Relaxed structures: Pm-3m HoMg(110) on C2/c Ba2ZnO3(001)

5 cells of HoMg(110) on 3 of Ba2ZnO3(001), with [1-1-1] along [1-10]; the film is strained by +1.7% and −3.1% in the plane and −0.4% along its normal. The learned potential PET-MAD placed the film on the substrate, for up to three pairs of terminations. DFT then relaxed up to 6 Å on each side of the interface, with the rest of the substrate held and the rest of the film rigid, and the same atoms of each slab alone.

The interface (36 Ba, 25 Ho, 25 Mg, 54 O and 18 Zn atoms), relaxed in r2SCAN+rVV10:
158
Lattice="-2.9014 5.6641 0 -14.507 -5.6641 0 0 0 44.8" pbc="T T F"
O -13.802 -1.309 7.068
O -7.999 -1.309 7.068
O -5.098 4.355 7.068
Ba -11.329 -1.384 7.383
Ba -5.526 -1.385 7.383
Ba -2.625 4.28 7.383
O -11.592 -3.717 8.231
O -8.69 1.947 8.231
O -2.887 1.947 8.231
Ba -14.178 -3.342 8.442
Zn -14.156 0.021 8.4
Zn -8.353 0.021 8.4
Zn -2.55 0.021 8.4
Ba -11.277 2.322 8.442
Ba -5.474 2.322 8.442
O -12.501 -0.049 9.526
O -6.698 -0.049 9.526
O -0.895 -0.049 9.526
O -15.445 -1.092 9.56
O -9.642 -1.092 9.56
O -3.84 -1.092 9.56
Zn -16.705 -0.015 10.645
Zn -10.902 -0.015 10.645
Zn -5.099 -0.015 10.645
Ba -10.921 -3.358 10.83
Ba -8.02 2.306 10.83
Ba -2.217 2.306 10.83
O -13.552 -3.746 11.043
O -10.65 1.919 11.043
O -4.847 1.919 11.043
Ba -13.816 -1.185 11.752
Ba -8.013 -1.185 11.752
Ba -5.111 4.479 11.752
O -11.068 -1.118 12.287
O -5.266 -1.118 12.287
O -2.364 4.546 12.287
O -13.661 1.118 13.149
O -7.858 1.118 13.149
O -2.055 1.118 13.149
Ba -13.807 -4.487 13.661
Ba -10.905 1.177 13.661
Ba -5.103 1.177 13.661
O -14.105 -1.939 14.384
O -8.303 -1.939 14.384
O -5.401 3.725 14.384
Ba -10.902 -2.325 14.632
Ba -8.001 3.339 14.632
Ba -2.198 3.339 14.632
Zn -13.814 -0.023 14.765
Zn -8.011 -0.023 14.765
Zn -2.209 -0.023 14.765
O -12.175 -4.587 15.851
O -12.175 -0.033 15.851
O -6.372 -0.033 15.851
O -0.569 -0.033 15.851
O -9.273 1.077 15.851
O -3.471 1.077 15.851
Zn -16.338 -0.023 16.938
Zn -10.535 -0.023 16.938
Zn -4.733 -0.023 16.938
Ba -13.448 -2.325 17.071
Ba -7.645 -2.325 17.071
Ba -4.743 3.339 17.071
O -16.047 -1.939 17.319
O -10.244 -1.939 17.319
O -7.343 3.725 17.319
Ba -13.444 1.177 18.041
Ba -7.642 1.177 18.041
Ba -1.839 1.177 18.041
O -13.59 -4.546 18.554
O -10.689 1.118 18.554
O -4.886 1.118 18.554
O -13.281 -1.118 19.416
O -7.478 -1.118 19.416
O -4.577 4.546 19.416
Ba -10.546 -1.171 19.946
Ba -4.713 -1.207 19.931
Ba -16.337 -1.215 19.971
O -7.796 1.938 20.595
O -10.904 -3.74 20.684
O -2.171 1.877 20.699
Ba -13.45 -3.366 20.844
Ba -10.52 2.34 20.793
Ba -4.779 2.248 20.859
Zn -13.463 0.015 21.047
Zn -7.625 0.029 21.02
Zn -1.809 -0.021 21.069
O -8.927 -1.01 22.067
O -11.825 0.055 22.116
O -5.97 0.051 22.134
O -3.082 -1.165 22.165
O -14.72 -1.074 22.153
O -0.123 0.123 22.156
Zn -10.155 0.187 23.208
O -9.778 2.067 23.169
Ba -10.072 -3.313 23.329
Zn -4.404 -0.165 23.252
Zn -15.948 -0.001 23.378
Ba -7.309 2.208 23.414
Ba -1.437 2.153 23.44
O -3.954 1.565 24.02
O -12.452 -3.949 24.194
Ba -7.392 -1.346 24.193
Ba -13.019 -1.239 24.185
Ba -4.317 4.22 24.218
O -10.32 -1.09 24.645
O -16.248 -1.376 24.733
O -4.707 -1.22 25.021
Ho -4.088 0.708 26.078
Ho -12.314 -4.021 26.429
Ho -10.104 -0.5 26.667
Ho -16.313 -1.613 26.842
Ho -8.345 3.228 26.911
Mg -0.976 0.975 27.086
Mg -11.762 2.183 27.14
Mg -7.061 0.45 27.224
Mg -13.269 -0.839 27.461
Mg -5.167 3.539 27.451
Mg -11.062 -2.188 29.404
Mg -2.997 2.21 29.397
Mg -4.535 -0.799 29.474
Mg -9.318 1.227 29.468
Ho -7.803 -1.578 29.618
Mg -15.533 0.108 29.569
Ho -14.269 -2.837 29.678
Ho -1.321 -0.482 29.849
Ho -6.224 1.901 29.848
Ho -12.425 0.731 29.908
Mg -15.095 -4.396 32.35
Ho -11.904 -3.829 32.35
Mg -8.712 -3.263 32.35
Ho -16.546 -1.564 32.35
Mg -13.354 -0.997 32.35
Ho -10.163 -0.431 32.35
Mg -6.971 0.135 32.35
Ho -3.78 0.702 32.35
Ho -8.422 2.967 32.35
Mg -5.23 3.534 32.35
Mg -11.026 -2.132 34.992
Mg -4.643 -0.999 34.992
Mg -15.669 0.134 34.992
Mg -9.286 1.267 34.992
Mg -2.902 2.4 34.992
Ho -14.222 -2.699 35.059
Ho -7.839 -1.567 35.059
Ho -1.456 -0.434 35.059
Ho -12.481 0.699 35.059
Ho -6.098 1.832 35.059
Ho -11.9 -3.829 37.599
Ho -16.542 -1.564 37.599
Ho -10.159 -0.431 37.599
Ho -3.776 0.702 37.599
Ho -8.418 2.968 37.599
Mg -15.089 -4.395 37.709
Mg -8.706 -3.262 37.709
Mg -13.348 -0.996 37.709
Mg -6.965 0.137 37.709
Mg -5.224 3.535 37.709

The strained slab of Pm-3m HoMg(110) alone (25 Ho and 25 Mg atoms), relaxed in r2SCAN+rVV10:
50
Lattice="-2.9014 5.6641 0 -14.507 -5.6641 0 0 0 24" pbc="T T F"
Mg -15.086 -4.44 6.644
Mg -8.703 -3.307 6.644
Mg -13.345 -1.041 6.644
Mg -6.962 0.091 6.644
Mg -5.221 3.49 6.644
Ho -11.894 -3.873 6.846
Ho -16.537 -1.608 6.846
Ho -10.154 -0.475 6.846
Ho -3.77 0.658 6.846
Ho -8.413 2.923 6.846
Ho -14.216 -2.741 9.284
Ho -7.833 -1.608 9.284
Ho -1.45 -0.475 9.284
Ho -12.475 0.658 9.284
Ho -6.092 1.791 9.284
Mg -11.024 -2.174 9.403
Mg -4.641 -1.042 9.403
Mg -15.667 0.091 9.403
Mg -9.284 1.224 9.403
Mg -2.901 2.357 9.403
Mg -15.089 -4.439 12.003
Ho -11.898 -3.873 12.003
Mg -8.706 -3.306 12.003
Ho -16.54 -1.607 12.003
Mg -13.348 -1.041 12.003
Ho -10.157 -0.474 12.003
Mg -6.965 0.092 12.003
Ho -3.774 0.659 12.003
Ho -8.416 2.924 12.003
Mg -5.224 3.491 12.003
Mg -11.021 -2.175 14.645
Mg -4.638 -1.042 14.645
Mg -15.663 0.091 14.645
Mg -9.28 1.223 14.645
Mg -2.897 2.356 14.645
Ho -14.216 -2.743 14.711
Ho -7.833 -1.61 14.711
Ho -1.45 -0.477 14.711
Ho -12.475 0.656 14.711
Ho -6.092 1.789 14.711
Ho -11.894 -3.873 17.252
Ho -16.536 -1.607 17.252
Ho -10.153 -0.474 17.252
Ho -3.77 0.659 17.252
Ho -8.412 2.924 17.252
Mg -15.083 -4.438 17.362
Mg -8.7 -3.305 17.362
Mg -13.342 -1.04 17.362
Mg -6.959 0.093 17.362
Mg -5.218 3.492 17.362
